Relaxed surfaces of Mg5Rb2B4N8 (C2/c)

Miller indices refer to the conventional cell with roughly a = 9.3 Å, b = 5.6 Å, c = 23.8 Å, beta = 95.7°. A slab's termination, or an adsorbate's site, needn't be the most stable one. Unless it was free, the lattice is the bulk crystal's, which may come from another functional.

A (001) slab (8 B, 10 Mg, 16 N and 4 Rb atoms), relaxed in r2SCAN:
38
Lattice="5.4069 0 0 2.5117 4.7881 0 0 0 37.4" pbc="T T F"
Rb 5.266 3.308 8.017
N 2.688 1.669 9.119
N 0.308 0.469 9.22
B 1.502 1.063 9.21
Mg 2.694 3.444 10.094
Mg 4.15 1.036 10.484
N 6.604 3.936 11.424
N 4.143 2.904 11.474
B 5.372 3.423 11.495
Mg 2.643 3.389 12.861
B 1.347 0.977 14.23
N 2.379 1.824 14.233
N 0.322 0.122 14.315
Mg 4.012 0.939 15.231
Mg 2.55 3.344 15.63
B 5.199 3.285 16.491
N 6.271 4.068 16.457
N 4.113 2.517 16.638
Rb 1.495 0.987 17.764
Rb 4.259 2.493 19.636
N 1.641 0.963 20.762
B 0.555 0.194 20.909
N 7.401 4.199 20.943
Mg 3.205 0.135 21.77
Mg 1.742 2.54 22.169
N 5.432 3.357 23.085
N 3.375 1.655 23.167
B 4.407 2.502 23.17
Mg 3.111 0.09 24.539
B 0.382 0.056 25.905
N 1.611 0.576 25.926
N 7.068 4.332 25.976
Mg 1.604 2.443 26.916
Mg 3.06 0.035 27.306
B 4.252 2.416 28.19
N 5.446 3.01 28.18
N 3.066 1.81 28.281
Rb 0.488 0.172 29.383

A (114) slab (24 B, 30 Mg, 48 N and 12 Rb atoms), relaxed in r2SCAN with the first 38 atoms held:
114
Lattice="5.4069 0 0 -1.3977 31.0629 0 0 0 25.6488" pbc="T T F"
Mg 5.182 0.979 11.566
Rb 4.072 4.362 11.553
Rb 3.307 19.821 11.635
Mg 2.426 28.649 11.843
N 1.217 2.464 12.007
Mg 1.633 9.27 12.034
Mg 4.341 16.665 11.994
N 0.495 17.971 12.036
Mg 1.063 25.252 12.125
N 2.696 26.587 12.117
N 4.626 14.645 12.307
B 2.402 1.954 12.366
N 3.859 30.102 12.392
N 3.058 10.688 12.536
B 1.582 17.354 12.516
N 1.318 23.237 12.567
B -0.315 29.701 12.72
N 3.594 1.542 12.783
B 3.729 26.03 12.755
N 1.777 7.443 12.866
B 4.288 10.347 12.929
B 0.244 14.018 12.894
N 2.655 16.812 13.082
B 2.391 22.694 13.133
N 0.915 29.36 13.113
B 2.969 7.031 13.283
N 0.114 9.946 13.257
N -0.654 25.404 13.342
N 1.277 13.461 13.532
Mg 2.909 14.796 13.524
N 4.154 6.521 13.641
N 3.477 22.077 13.613
Mg 2.34 30.778 13.615
Mg -0.368 23.383 13.655
Mg 1.547 11.399 13.806
Rb 0.666 20.227 14.014
Rb 1.299 4.623 14.096
Mg 0.188 8.006 14.083
Rb 2.886 8.458 7.726
Rb 0.937 22.987 8.015
Mg 2.67 4.397 8.287
N 4.077 5.742 8.304
Mg 1.923 19.809 8.475
N 3.228 21.325 8.479
Mg 1.393 0.645 8.623
Mg 4.814 12.284 8.648
N 0.232 29.794 8.606
B -0.167 5.236 8.694
N 2.706 2.295 8.796
B 4.347 20.638 8.754
N -1.166 26.474 8.949
Mg -1.227 28.449 8.897
B 3.944 1.872 9.114
N 4.671 10.327 9.122
N 0.68 13.646 9.139
N 2.202 17.964 9.051
N 0.049 19.997 9.137
N 0.968 4.767 9.239
B 1.31 29.241 9.17
B 1.942 13.345 9.347
B 3.211 17.21 9.433
N 5.164 1.504 9.503
B -0.082 25.891 9.464
B 0.487 10.014 9.565
N 3.213 12.97 9.587
N 2.344 28.644 9.762
N 4.272 16.554 9.929
Mg 0.379 18.005 9.895
Mg 1.138 2.959 10.039
N 1.656 9.589 10.048
N 0.955 25.249 10.005
Mg 2.522 26.51 9.999
Mg 4.566 14.552 10.175
Mg 3.096 11.082 10.417
Rb 3.726 23.338 10.518
Rb 4.578 7.622 10.632
Rb 0.793 1.363 15.017
Rb 0.247 16.71 15.13
Mg 0.877 28.966 15.231
Mg -0.594 25.496 15.473
Mg 4.233 6.026 15.61
Mg 1.451 13.538 15.65
N 3.018 14.799 15.644
N 2.316 30.459 15.601
N -0.299 23.494 15.72
Mg 3.594 22.043 15.754
N 1.629 11.404 15.887
N 0.207 7.481 16.146
N 0.76 27.078 16.062
B 3.486 30.034 16.084
B 4.055 14.157 16.185
B 0.762 22.838 16.216
B 2.03 26.703 16.301
N 4.402 4.219 16.409
B 1.427 7.113 16.535
B 2.662 10.807 16.479
N 3.924 20.051 16.512
N 3.293 26.402 16.51
N -0.698 29.722 16.527
N 1.771 22.084 16.598
N -0.268 13.574 16.7
Mg -0.207 11.599 16.752
N 2.664 6.69 16.853
B -0.375 19.41 16.895
B 0.13 3.749 16.954
Mg 3.978 8.34 17.026
N 3.741 10.254 17.043
Mg -0.841 27.764 17.001
N 0.745 18.723 17.17
Mg 2.05 20.24 17.174
N 1.294 3.243 17.345
Mg 2.701 4.589 17.362
Rb 3.035 17.061 17.634
Rb 2.485 0.527 17.923

A (111) slab (24 B, 30 Mg, 48 N and 12 Rb atoms), relaxed in r2SCAN with the first 60 atoms held:
114
Lattice="5.4069 0 0 0.7306 24.1539 0 0 0 31.2262" pbc="T T F"
N 1.277 17.997 12.233
N 1.082 8.211 12.263
Rb 5.819 21.628 12.324
B 4.172 0.713 12.378
Mg 1.413 1.562 12.536
N 3.058 15.072 12.583
Mg 1.633 13.578 12.769
N 2.745 5.797 13.033
N 5.259 0.376 13.083
B 4.288 14.942 13.087
Mg 1.312 4.253 13.193
Mg 1.547 16.275 13.4
B 3.978 5.586 13.506
N 3.007 20.152 13.51
N 5.52 14.731 13.56
Mg 1.226 6.95 13.825
N 5.208 5.457 14.01
Mg 1.446 18.966 14.057
B 4.094 19.815 14.215
N 1.777 12.317 14.33
Rb 3.178 23.054 14.27
N 1.582 2.531 14.36
Rb 4.072 8.974 14.534
B 2.969 12.135 14.888
Mg 5.356 1.34 14.965
N 5.166 19.583 14.965
B 2.614 2.319 15.18
Mg 5.595 13.365 15.167
N 1.731 17.298 15.241
N 4.154 11.839 15.436
N 1.217 7.48 15.79
N 3.639 2.021 15.986
B 2.756 17.001 16.046
Mg 5.182 5.955 16.06
B 2.402 7.184 16.339
Mg 5.421 17.979 16.262
N 0.935 23.89 16.262
Rb 1.299 10.345 16.692
N 3.594 7.002 16.896
N 3.788 16.788 16.866
Rb 2.923 20.419 16.957
B 2.007 23.658 17.011
Mg 3.925 0.353 17.169
N 5.57 13.863 17.216
Mg 4.145 12.37 17.402
N 5.257 4.589 17.666
B 1.393 13.733 17.72
N 3.094 23.321 17.716
Mg 3.823 3.044 17.826
Mg 4.059 15.067 18.033
B 1.083 4.378 18.139
N 5.519 18.943 18.143
N 2.625 13.522 18.193
Mg 3.738 5.741 18.458
N 2.312 4.248 18.643
Mg 3.958 17.757 18.69
B 1.199 18.606 18.848
Rb 5.69 21.846 18.903
N 4.094 1.322 18.993
N 4.289 11.108 18.963
Mg 4.77 14.716 8.363
N 0.616 16.233 8.366
B 1.884 16.038 8.669
N 3.16 15.775 9.006
N 5.709 21.74 9.135
Rb 5.159 0.364 9.199
Mg 4.567 17.216 9.314
Mg 4.284 20.503 9.518
B 1.4 21.135 9.558
N 4.614 3.295 9.674
N 4.72 13.276 9.708
Rb 1.93 10.135 9.861
N 2.446 20.541 10.149
B 0.525 13.131 10.249
B 0.203 3.36 10.523
Mg 3.124 14.331 10.551
N 4.659 18.701 10.635
Mg 3.058 2.788 10.696
N 1.679 12.894 10.872
N 4.115 8.674 11.134
N 1.246 3.305 11.406
B 5.679 18.332 11.432
N 3.091 0.947 11.638
Mg 2.778 7.304 11.623
Mg 2.866 19.235 11.607
B 5.302 8.379 11.658
Rb 4.394 11.45 12.189
Rb 0.977 7.869 19.037
Mg 2.505 0.085 19.619
B 5.475 10.941 19.568
Mg 2.593 12.015 19.603
N 2.279 18.372 19.588
B 5.098 0.988 19.794
N 4.124 16.014 19.82
N 1.255 10.645 20.092
N 3.691 6.425 20.355
Mg 2.312 16.532 20.53
N 0.711 0.619 20.591
Mg 2.247 4.989 20.675
B 5.168 15.96 20.703
B 4.846 6.189 20.977
N 3.655 22.932 21.077
Rb 3.441 9.184 21.365
N 0.651 6.044 21.518
N 0.757 16.025 21.553
B 4.702 22.338 21.668
Mg 1.817 22.97 21.709
Mg 0.804 2.104 21.912
Rb 5.618 18.955 22.027
N 5.799 21.734 22.091
N 2.211 3.544 22.22
B 3.486 3.282 22.557
N 4.755 3.086 22.86
Mg 0.6 4.604 22.864

A (112) slab (24 B, 30 Mg, 48 N and 12 Rb atoms), relaxed in r2SCAN with the first 64 atoms held:
114
Lattice="5.4069 0 0 -1.7812 25.7822 0 0 0 31.2857" pbc="T T F"
N 3.977 9.036 12.087
Mg 4.207 4.975 12.29
N 2.115 19.462 12.309
N 0.234 6.523 12.411
N 0.143 21.759 12.448
Rb 3.561 25.298 12.388
Rb 1.682 12.361 12.487
B 1.466 6.23 12.838
B 3.14 19.024 13.047
N 4.478 3.071 13.129
N 2.696 6.012 13.311
Mg 4.121 7.514 13.396
Mg 0.398 19.948 13.435
Mg 2.845 1.791 13.51
Mg -0.879 14.225 13.549
N 0.546 15.727 13.635
N -1.235 18.668 13.816
B 0.103 2.715 13.898
B 1.776 15.509 14.107
Rb 1.56 9.378 14.458
N 3.009 15.216 14.534
N 1.318 25.762 14.498
N 1.128 2.278 14.637
Rb 3.307 22.223 14.557
Mg -0.964 16.765 14.655
N -0.735 12.703 14.858
B 2.391 25.4 15.193
Mg 2.67 6.134 15.416
N 4.112 7.683 15.425
B 0.457 12.425 15.374
Mg 1.413 0.424 15.501
N 0.495 20.558 15.459
Mg -1.066 19.293 15.784
N 3.477 24.942 15.826
B -0.11 7.293 15.912
N 1.642 12.035 15.861
Mg 3.084 13.584 15.869
B 1.582 20.1 16.093
N 1.082 7.014 16.428
Mg 1.312 2.953 16.631
N -0.781 17.44 16.649
Rb 0.666 23.277 16.728
N 2.745 4.501 16.751
Rb 4.194 10.339 16.828
N 2.655 19.737 16.788
B 3.978 4.209 17.178
B 0.244 17.002 17.388
N 1.582 1.05 17.47
N -0.199 3.991 17.651
Mg 1.226 5.493 17.737
Mg 2.909 17.926 17.776
Mg 1.633 12.203 17.889
Mg 3.575 25.552 17.85
N 3.058 13.706 17.975
B 2.614 0.694 18.238
N 1.277 16.646 18.156
B 4.288 13.487 18.448
Rb 4.072 7.357 18.799
N -1.577 23.741 18.838
N 0.114 13.195 18.875
Rb 0.412 20.202 18.898
N 3.639 0.256 18.977
Mg 1.547 14.743 18.995
N 1.777 10.682 19.198
N 3.145 8.146 8.155
Mg 1.759 6.7 8.347
B 4.411 8.047 8.532
N 1.987 4.822 8.781
N 0.273 7.97 8.963
Rb 0.016 13.509 9.029
Mg 1.833 9.252 9.114
Mg 0.494 3.741 9.47
B 3.061 4.569 9.527
N 0.525 1.865 10.154
N 4.115 4.282 10.299
Rb 0.922 24.221 10.281
N 2.009 14.723 10.461
B 1.641 1.547 10.807
N 1.652 9.757 11.007
B 3.221 14.589 10.983
Mg 4.25 2.369 11.14
Mg 0.155 8.255 11.105
N 3.337 22.671 11.233
N 2.704 1.144 11.509
B 2.843 9.4 11.522
N -0.971 14.318 11.499
Mg 0.637 15.565 11.61
Mg 1.946 21.287 11.603
B -0.95 22.165 11.776
B -0.484 23.335 19.51
Mg 5.117 4.152 19.676
Mg 2.027 24.212 19.682
N 1.318 5.399 19.786
B 2.911 10.318 19.764
N 3.05 18.574 19.777
Mg 1.504 17.348 20.145
N 0.636 22.829 20.053
Mg 0.192 11.463 20.181
B 2.533 5.128 20.303
N 4.102 9.961 20.279
B 4.113 18.171 20.479
N 3.745 4.995 20.824
N 1.639 15.435 20.986
Rb 3.051 21.279 21.004
N -0.178 17.852 21.132
B 2.693 15.149 21.759
Mg -0.147 15.977 21.815
Mg 3.921 10.466 22.172
Rb 0.331 6.209 22.256
N 0.074 11.748 22.322
N 3.767 14.896 22.505
B 1.343 11.67 22.753
Mg 3.995 13.017 22.938
N 2.609 11.572 23.13

A (115) slab (32 B, 40 Mg, 64 N and 16 Rb atoms), relaxed in r2SCAN with the first 64 atoms held:
152
Lattice="5.4069 0 0 1.4975 34.406 0 0 0 29.4819" pbc="T T F"
N 3.007 13.121 12.115
B 5.48 2.11 12.211
B 1.393 5.445 12.205
N 1.258 1.565 12.513
N 2.625 5.012 12.49
B 4.094 12.457 12.528
B 2.756 9.1 12.555
Rb 5.308 34.036 12.767
N 5.166 11.858 13.035
Mg 3.575 20.352 12.966
Mg 4.937 23.76 13.042
Mg 2.7 2.996 13.108
N 3.788 8.479 13.131
N 5.208 21.681 13.098
Mg 6.296 27.164 13.122
Mg 4.059 6.4 13.187
N 3.83 18.302 13.195
Mg 5.421 9.808 13.263
Rb 5.186 30.529 13.462
B 4.902 17.703 13.701
B 6.24 21.06 13.675
N 6.371 25.147 13.739
N 2.331 28.594 13.716
B 2.197 24.715 14.024
B 3.516 28.049 14.019
N 5.989 17.039 14.114
N 1.858 20.376 14.193
Rb 3.178 15.157 14.319
Mg 2.144 18.333 14.292
N 3.426 24.334 14.379
N 4.708 27.596 14.391
Mg 1.25 0.954 14.455
Mg 4.852 25.692 15.027
N 2.675 2.312 15.103
N 2.891 33.456 15.091
Mg 3.958 8.313 15.19
Rb 2.923 11.489 15.163
N 4.243 6.27 15.289
N 5.519 9.607 15.368
B 3.904 1.931 15.458
B 4.083 33.003 15.463
N 5.137 1.498 15.743
B 5.268 5.586 15.807
B 1.199 8.943 15.781
N 5.268 32.457 15.766
Rb 2.413 30.522 16.019
Mg 6.087 16.838 16.219
N 2.271 8.344 16.287
Mg 2.042 20.246 16.295
Mg 1.164 2.886 16.44
N 0.893 4.965 16.384
N 0.935 14.788 16.447
N 2.313 18.167 16.351
Mg 3.401 23.65 16.374
Mg 6.709 33.888 16.36
Mg 2.526 6.294 16.516
Rb 2.291 27.016 16.715
B 3.345 17.546 16.927
B 2.007 14.189 16.954
N 3.476 21.634 16.992
N 4.843 25.081 16.969
B 4.708 21.201 17.277
B 6.028 24.535 17.271
N 3.094 13.525 17.367
Rb 5.073 5.088 6.723
Mg 1.929 7.826 8.205
N 1.719 5.843 8.318
Rb 3.444 18.525 8.645
Mg 4.438 15.317 8.749
B 2.883 5.418 8.833
N 3.196 9.144 8.799
N 5.745 16.828 8.903
B 4.452 8.8 8.983
N 4.727 13.428 9.135
B 1.457 16.114 9.105
N 5.717 8.387 9.181
N 4.083 5.034 9.262
B 5.732 12.632 9.435
N 2.564 15.435 9.423
Mg 5.591 6.398 9.829
Mg 1.662 9.903 9.931
N 1.384 11.927 9.862
N 1.352 21.909 9.944
N 2.748 25.252 9.949
Rb 2.494 1.122 10.004
Mg 2.907 13.364 9.985
Mg 1.288 23.887 10.109
Mg 2.519 27.163 10.174
Mg 3.752 30.968 10.23
B 2.432 21.268 10.393
B 3.822 24.635 10.449
N 5.16 32.309 10.366
N 3.822 28.792 10.514
B 6.314 31.745 10.709
B 5.058 28.328 10.78
N 3.467 20.567 10.862
Mg 5.03 21.835 10.976
N 4.85 23.965 10.971
N 6.274 27.9 11.123
Mg 4.148 4.419 11.186
Rb 0.813 18.611 11.153
N 2.028 31.174 11.186
N 5.563 5.791 11.835
Mg 2.24 29.311 11.814
N 4.256 2.493 11.851
Mg 1.455 11.814 11.923
Rb 5.86 14.955 11.856
N 1.72 9.767 12.05
N 4.381 16.879 17.432
Rb 5.648 11.691 17.626
Mg 4.646 14.832 17.559
N 5.945 20.855 17.647
N 1.846 24.153 17.631
Mg 5.359 31.741 17.668
Rb 5.288 8.035 18.329
Mg 1.953 22.227 18.296
N 5.571 29.878 18.296
N 6.732 33.152 18.359
N 1.251 2.681 18.511
Mg 1.071 4.811 18.505
N 2.634 6.079 18.62
B 2.541 32.724 18.702
B 1.285 29.307 18.773
B 2.279 2.011 19.033
N 3.776 32.26 18.968
B 3.67 5.378 19.089
N 2.439 28.743 19.116
Mg 3.847 30.084 19.252
Mg 5.08 33.889 19.308
Mg 4.813 2.759 19.373
N 3.353 1.394 19.533
N 4.749 4.736 19.538
Mg 3.195 13.282 19.497
Rb 3.607 25.524 19.478
N 4.717 14.719 19.62
Mg 4.439 16.743 19.551
Mg 5.917 20.248 19.653
B 5.776 14.014 20.047
N 3.537 11.211 20.059
N 2.018 21.611 20.22
N 1.374 13.218 20.347
N 5.791 18.259 20.3
B 4.644 10.532 20.377
B 1.649 17.846 20.499
N 5.763 9.818 20.579
B 3.218 21.228 20.649
Mg 1.663 11.329 20.733
N 2.905 17.501 20.682
Rb 2.657 8.121 20.837
N 4.382 20.803 21.164
Mg 4.172 18.82 21.277
Rb 1.028 21.558 22.759

A (11-3) slab (40 B, 50 Mg, 80 N and 20 Rb atoms), relaxed in r2SCAN:
190
Lattice="5.4069 0 0 -0.0364 26.7709 0 0 0 37.6427" pbc="T T F"
Rb 1.719 6.987 8.552
N 0.52 17.375 8.933
Mg 5.327 2.817 9.25
Rb 2.075 19.666 9.154
B 1.515 16.576 9.284
N 2.999 23.403 9.29
N 1.189 1.364 9.528
B 3.941 24.298 9.532
B 2.448 1.657 9.789
N 0.858 9.348 9.804
N 2.549 15.879 9.809
Mg 4.469 16.459 9.818
N 5.173 4.675 9.951
Mg 4.867 10.711 9.987
Mg 1.339 24.142 10.017
N 4.947 25.123 9.95
N 3.714 1.997 10.086
B 2.041 9.708 10.297
Mg 5.067 0.391 10.451
B 0.952 4.942 10.51
N 3.221 9.992 10.872
N 4.787 12.597 10.854
Mg 3.255 14.183 10.905
N 2.131 5.343 10.981
Mg 3.589 3.842 11.13
Rb 4.347 7.275 11.362
B 0.588 12.889 11.381
Rb 4.286 21.716 11.379
N 4.306 15.71 11.769
Mg 2.552 16.807 11.823
N 1.806 13.077 11.914
N 1.072 23.558 12.034
Mg 4.903 24.855 12.003
Mg 3.313 11.646 12.053
N 2.654 18.887 12.083
B 5.355 16.086 12.485
N 5.166 0.04 12.563
B 2.192 24.051 12.572
B 3.702 19.182 12.87
Mg 2.137 5.448 13.011
Rb 0.639 9.568 13.117
N 1.005 16.568 13.121
B 0.788 0.57 13.229
N 3.3 24.473 13.182
N 3.599 3.986 13.25
Mg 1.048 18.61 13.391
N 4.705 19.624 13.629
B 4.83 4.239 13.709
Mg 3.448 26.509 13.779
N 1.826 1.027 13.938
N 3.622 11.771 14.043
Mg 2.09 13.194 14.044
N 0.657 4.544 14.13
N 2.285 7.153 14.097
Mg 2.118 3.058 14.444
Rb 2.558 21.655 14.496
B 3.497 7.439 14.583
B 4.804 12.09 14.582
N 4.686 7.805 15.07
Rb 0.287 24.26 15.097
N 0.563 12.351 15.186
Mg 1.064 16.382 15.155
Mg 0.74 6.326 15.255
N 2.416 14.782 15.407
N 1.361 18.43 15.484
Mg 5.024 19.55 15.697
B 3.649 15.165 15.757
N 3.688 26.374 15.852
Mg 2.052 0.727 15.963
Rb 2.04 9.723 15.996
N 4.874 15.487 16.185
B 2.376 18.782 16.282
N 5.187 21.557 16.325
Mg 0.834 13.939 16.435
B 4.801 0.041 16.5
N 2.31 2.707 16.528
N 3.406 19.204 17.018
Mg 4.763 7.959 17.093
B 0.848 21.829 17.087
N 0.487 0.347 17.208
B 3.332 3.174 17.252
Rb 3.542 12.224 17.343
N 0.777 6.476 17.372
Mg 3.636 21.186 17.598
Mg 0.653 2.368 17.801
B 2.009 6.751 17.813
N 1.91 22.227 17.779
N 4.352 3.575 18.021
N 3.241 7.095 18.205
N 4.927 9.642 18.224
Mg 4.893 15.595 18.282
N 0.942 14.106 18.461
Mg 4.672 5.591 18.552
Rb 5.36 24.389 18.608
B 0.716 9.958 18.727
B 2.142 14.478 18.916
Rb 2.906 0.047 19.034
Mg 3.594 18.845 19.091
N 1.917 10.33 19.181
Mg 3.372 8.841 19.36
N 3.339 14.794 19.419
N 5.025 17.341 19.438
N 3.913 20.861 19.622
B 0.85 17.685 19.829
Mg 2.206 22.068 19.842
N 0.948 2.208 19.863
Mg 4.629 3.25 20.045
Rb 4.724 12.212 20.299
N 2.082 17.96 20.27
B 4.934 21.262 20.391
N 2.372 24.089 20.435
Mg 3.503 16.477 20.549
B 2.011 2.607 20.555
N 4.86 5.232 20.625
N 0.549 21.729 21.115
B 3.464 24.395 21.143
Mg 2.024 10.496 21.208
N 3.079 2.879 21.318
B 0.483 5.654 21.36
N 3.391 8.949 21.458
Rb 0.818 14.713 21.646
Mg 0.807 23.709 21.68
N 4.541 24.833 21.79
Mg 3.241 4.885 21.946
B 4.617 9.271 21.886
N 1.498 6.006 22.159
N 0.443 9.653 22.236
Mg 2.119 18.11 22.388
Rb 2.572 0.175 22.546
Mg 1.795 8.054 22.488
N 2.296 12.085 22.457
N 3.58 16.631 22.573
Rb 0.301 2.781 23.147
B 3.462 12.346 23.06
B 4.769 16.997 23.06
Mg 0.741 21.378 23.198
N 0.574 17.283 23.545
N 2.202 19.892 23.513
Mg 0.769 11.242 23.599
N 4.643 12.665 23.6
N 1.033 23.409 23.704
B 3.436 20.197 23.933
Mg 4.782 24.698 23.863
N 3.561 4.812 24.013
Mg 1.811 5.826 24.252
N 4.667 20.45 24.392
B 2.071 23.865 24.414
N 1.854 7.868 24.522
Rb 2.22 14.868 24.526
N 4.93 26.734 24.461
Mg 0.722 18.988 24.632
B 4.563 5.253 24.773
B 0.666 0.385 25.071
N 3.1 24.396 25.079
B 2.911 8.35 25.158
N 1.787 0.878 25.609
N 0.205 5.549 25.56
Mg 4.952 12.79 25.59
Mg 3.326 26.352 25.639
N 1.053 11.358 25.729
Mg 0.307 7.629 25.819
N 3.96 8.726 25.874
Rb 3.98 2.72 26.264
B 2.271 11.547 26.262
Rb 3.919 17.161 26.281
Mg 4.677 20.594 26.513
Mg 5.011 10.253 26.737
N 0.728 19.092 26.662
N 3.479 11.839 26.789
N 5.045 14.444 26.77
B 1.907 19.494 27.133
Mg 3.199 24.045 27.192
B 0.818 14.728 27.345
Mg 1.52 0.294 27.625
N 4.552 22.439 27.556
Mg 3.399 13.725 27.655
N 3.093 19.76 27.691
N 3.283 26.084 27.692
Mg 3.797 7.977 27.825
N 0.31 8.557 27.833
N 2 15.088 27.838
B 0.411 22.779 27.853
B 4.325 0.138 28.111
N 1.669 23.072 28.115
N 5.267 1.033 28.352
B 1.343 7.859 28.359
Mg 2.938 21.619 28.393
Rb 0.784 4.77 28.488
N 2.339 7.06 28.709
Rb 1.14 17.449 29.09

A (110) slab (24 B, 30 Mg, 48 N and 12 Rb atoms), relaxed in r2SCAN with the first 40 atoms held:
114
Lattice="5.4069 0 0 -2.1646 23.4084 0 0 0 29.8229" pbc="T T F"
N -0.241 20.902 12.312
N 3.1 1.971 12.731
N 1.731 18.716 13.034
N 2.745 7.006 13.147
N 1.777 13.653 13.128
B 4.172 1.893 13.511
Mg 1.413 2.756 13.498
Mg 1.312 5.523 13.609
B 3.978 6.893 13.652
Mg 1.226 8.292 13.695
B 2.969 13.586 13.71
Mg 0.188 14.846 13.741
B 2.756 18.584 13.883
Mg 0.014 19.586 13.9
Rb 4.072 10.417 13.989
Rb 2.923 22.115 14.099
N -0.199 6.865 14.172
N -0.148 1.702 14.269
N 4.154 13.404 14.307
N -1.619 18.538 14.729
N 1.582 4.067 15.094
N 1.217 9.201 15.516
N 0.112 20.903 15.554
Rb 2.447 0.49 15.724
N 0.163 15.74 15.651
Rb 1.299 12.188 15.833
Mg -0.051 3.02 15.922
B 2.614 4.021 15.94
Mg -0.225 7.759 16.082
B 2.402 9.02 16.113
Mg -1.262 14.313 16.128
B 1.393 15.713 16.171
Mg -1.348 17.082 16.213
Mg -1.449 19.849 16.325
B 1.199 20.713 16.312
N 3.594 8.952 16.695
N 2.625 15.599 16.676
N 3.639 3.889 16.788
N 2.271 20.634 17.092
N 0.204 1.704 17.511
Rb 2.426 12.686 7.076
Rb -0.426 22.035 7.948
N 0.274 1.14 8.19
N -0.907 14.026 8.254
N -0.746 19.131 8.289
B 1.359 1.716 8.686
N 0.345 6.937 8.691
Mg 4.288 2.329 8.835
B 0.296 14.08 8.811
B 1.612 6.999 9.067
Mg 3.151 15.194 9.116
B 0.251 18.841 9.096
Mg 4.462 8.339 9.161
Mg 4.333 5.683 9.349
N 2.419 2.18 9.361
N 1.516 14.009 9.379
Mg 3.087 19.368 9.39
N 2.882 7.114 9.488
N 1.294 18.646 9.955
N 4.578 3.926 10.219
N 3.066 20.981 10.676
N 4.32 9.473 10.753
Rb 4.175 12.358 10.969
N 3.053 16.036 10.964
Mg 2.811 3.179 11.082
B 0.171 4.055 11.111
Rb 0.732 0.392 11.217
Mg 1.587 14.591 11.342
Mg 2.766 8.192 11.359
B 0.116 9.412 11.352
Mg 1.397 20.121 11.447
B -1.125 15.998 11.481
Mg 1.505 17.341 11.504
B -1.275 20.866 11.473
N 1.151 4.156 11.999
N 1.256 9.386 12.018
N 0.107 15.874 11.963
N 4.114 13.219 17.805
N -1.187 18.449 17.824
N -0.143 6.731 17.86
B 1.239 1.74 18.35
Mg 3.865 5.265 18.319
B 1.089 6.607 18.342
Mg 3.974 2.484 18.376
Mg 3.784 8.015 18.481
B -0.152 13.193 18.471
Mg 2.605 14.414 18.464
Rb -0.768 22.213 18.606
B -0.207 18.55 18.712
Mg 2.559 19.426 18.741
N 2.317 6.569 18.859
Rb 1.195 10.247 18.853
N 2.304 1.624 19.147
N 1.051 13.132 19.07
N 0.792 18.679 19.604
N 4.077 3.96 19.868
N 2.489 15.491 20.335
Mg 2.284 3.237 20.433
N 3.855 8.596 20.443
Mg 1.037 16.922 20.473
N 2.952 20.425 20.461
B -0.287 3.764 20.727
Mg 2.22 7.412 20.707
Mg 0.908 14.266 20.661
B 3.759 15.606 20.756
B -0.332 8.525 21.012
Mg 1.082 20.276 20.988
N -0.381 15.668 21.132
B -1.395 20.889 21.137
N 0.71 3.474 21.534
N 0.871 8.58 21.569
N -0.31 21.465 21.633
Rb 0.39 0.57 21.875
Rb 2.945 9.919 22.747

A (110) slab (24 B, 30 Mg, 48 N and 12 Rb atoms), relaxed in r2SCAN with the first 40 atoms held:
114
Lattice="5.4069 0 0 -2.1646 23.4084 0 0 0 29.8763" pbc="T T F"
N -1.619 18.538 12.365
N 1.582 4.067 12.731
N 1.217 9.201 13.153
N 0.112 20.903 13.19
N 0.163 15.74 13.287
Rb 2.447 0.49 13.36
Rb 1.299 12.188 13.47
Mg -0.051 3.02 13.559
B 2.614 4.021 13.577
Mg -0.225 7.759 13.719
B 2.402 9.02 13.749
Mg -1.262 14.313 13.765
B 1.393 15.713 13.807
Mg -1.348 17.082 13.85
B 1.199 20.713 13.948
Mg -1.449 19.849 13.961
N 3.594 8.952 14.332
N 2.625 15.599 14.312
N 3.639 3.889 14.425
N 2.271 20.634 14.729
N 0.204 1.704 15.148
N -1.118 13.386 15.545
N -1.164 18.449 15.451
N -0.15 6.738 15.564
B 1.277 1.625 15.928
Mg 3.925 2.488 15.915
Mg 3.823 5.256 16.026
B 1.083 6.625 16.069
Mg 3.738 8.024 16.112
B 0.073 13.318 16.127
Mg 2.7 14.578 16.158
B -0.139 18.316 16.3
Mg 2.526 19.318 16.317
Rb 1.177 10.149 16.406
Rb 0.028 21.847 16.516
N 2.312 6.598 16.589
N 2.363 1.434 16.686
N 1.258 13.136 16.724
N 0.893 18.271 17.146
N 4.094 3.799 17.511
Rb 4.883 0.951 7.863
N 4.563 3.882 7.992
Rb 2.078 11.2 8.061
N 4.072 9.381 8.468
N 2.816 21.677 8.568
B 0.152 4.134 8.805
B -0.124 9.162 8.949
N 3.112 16.254 8.865
Mg 2.999 3.614 9.088
Mg 2.766 8.051 9.088
B -1.505 21.139 9.098
Mg 1.852 14.793 9.185
B -1.033 16.115 9.224
Mg 1.384 20.584 9.248
N 1.09 9.073 9.518
N 0.237 15.916 9.623
Mg 1.648 17.394 9.612
N 1.196 4.282 9.677
N -0.475 20.645 9.8
N 2.991 1.933 10.31
N 1.796 13.52 10.674
N 1.777 19.047 10.683
N 2.763 6.974 10.845
B 4.074 1.89 11.084
Mg 1.303 2.747 11.067
Mg 1.3 5.517 11.286
B 3.995 6.868 11.35
Mg 1.222 8.258 11.349
B 2.992 13.491 11.281
Mg 0.186 14.73 11.394
Rb 4.154 10.436 11.512
B 2.787 18.778 11.53
Mg -0.043 19.67 11.506
Rb 3.054 22.293 11.679
N 5.135 1.778 11.896
N -0.186 6.85 11.864
N 4.132 13.385 11.96
N 3.751 8.952 17.916
N 2.662 15.488 18.012
N 2.747 20.559 17.98
Rb 4.828 0.044 18.198
B -0.312 3.559 18.347
Mg 2.518 2.667 18.37
Rb 3.729 11.902 18.364
Mg 2.289 7.608 18.483
Mg 1.253 14.079 18.527
B 3.888 15.47 18.527
B -0.517 8.847 18.595
Mg 1.175 16.82 18.59
Mg 1.173 19.59 18.81
B -1.599 20.448 18.792
N -0.288 15.363 19.031
N 0.699 3.291 19.194
N 0.679 8.818 19.202
N -0.516 20.404 19.566
N 2.951 1.692 20.076
N 1.28 18.055 20.199
Mg 0.828 4.944 20.265
N 2.239 6.422 20.253
N 1.385 13.264 20.358
Mg 1.091 1.753 20.628
B 3.508 6.222 20.652
Mg 0.623 7.544 20.692
B 3.981 1.199 20.778
Mg -0.29 14.287 20.788
Mg -0.523 18.723 20.788
B 2.599 13.175 20.928
N 4.77 6.084 21.011
B 2.323 18.203 21.071
N 5.066 0.66 21.308
N 3.811 12.956 21.408
Rb 0.397 11.138 21.815
N 3.32 18.456 21.884
Rb 3 21.386 22.013
